Relaxed crystal structures

Lu2MnSe4 (Fd-3m), relaxed in r2SCAN+rVV10:
{"group": "Fd-3m", "origin": 2, "cell": {"a": 11.35}, "sites": [["Lu", "16c", 0, 0, 0], ["Mn", "8b", 0.375, 0.375, 0.375], ["Se", "32e", 0.2457, 0.2457, 0.2457]]}

LuCrSe3 (Pnma), relaxed in r2SCAN+rVV10:
{"group": "Pnma", "cell": {"a": 8.515, "b": 3.8, "c": 12.91}, "sites": [["Lu", "4c", 0.4558, 0.25, 0.827], ["Cr", "4c", 0.1709, 0.25, 0.0422], ["Se", "4c", 0.3022, 0.25, 0.2159], ["Se", "4c", 0.1511, 0.25, 0.479], ["Se", "4c", -0.0085, 0.25, 0.8908]]}

LuCr3Se6 (C2/m), relaxed in r2SCAN+rVV10:
{"group": "C2/m", "cell": {"a": 6.389, "b": 11.068, "c": 6.587, "beta": 109.11}, "sites": [["Lu", "2c", 0, 0, 0.5], ["Cr", "2b", 0, 0.5, 0], ["Cr", "4g", 0, 0.1633, 0], ["Se", "4i", 0.2447, 0, 0.2245], ["Se", "8j", 0.241, 0.3323, 0.2235]]}

LuCrSe3 (Fddd), relaxed in r2SCAN+rVV10:
{"group": "Fddd", "origin": 2, "cell": {"a": 7.743, "b": 10.961, "c": 22.181}, "sites": [["Cr", "16g", 0.125, 0.125, 0.0425], ["Lu", "16g", 0.125, 0.125, 0.3779], ["Se", "16e", 0.3544, 0.125, 0.125], ["Se", "32h", 0.132, 0.3605, 0.0366]]}

LuCr3Se6 (R-3), relaxed in r2SCAN+rVV10:
{"group": "R-3", "cell": {"a": 6.477, "c": 18.031}, "sites": [["Lu", "3a", 0, 0, 0], ["Cr", "3b", 0, 0, 0.5], ["Cr", "6c", 0, 0, 0.3242], ["Se", "18f", 0.347, 0.3629, 0.0818]]}

LuCrSe3 (R3c), relaxed in r2SCAN+rVV10:
{"group": "R3c", "cell": {"a": 6.699, "c": 17.814}, "sites": [["Cr", "6a", 0, 0, 0], ["Lu", "6a", 0, 0, 0.3056], ["Se", "18b", 0.044, 0.341, 0.0765]]}

LuCrSe3 (Cmcm), relaxed in r2SCAN:
{"group": "Cmcm", "cell": {"a": 3.775, "b": 12.023, "c": 9.222}, "sites": [["Cr", "4a", 0, 0, 0], ["Lu", "4c", 0, 0.7499, 0.25], ["Se", "4c", 0, 0.0809, 0.25], ["Se", "8f", 0, 0.3594, 0.05]]}

LuCrSe3 (Pnma), relaxed in r2SCAN+rVV10:
{"group": "Pnma", "cell": {"a": 6.992, "b": 9.435, "c": 6.406}, "sites": [["Lu", "4c", 0.111, 0.25, 0.953], ["Cr", "4b", 0, 0, 0.5], ["Se", "4c", 0.4622, 0.25, 0.1429], ["Se", "8d", 0.3166, 0.0641, 0.6728]]}
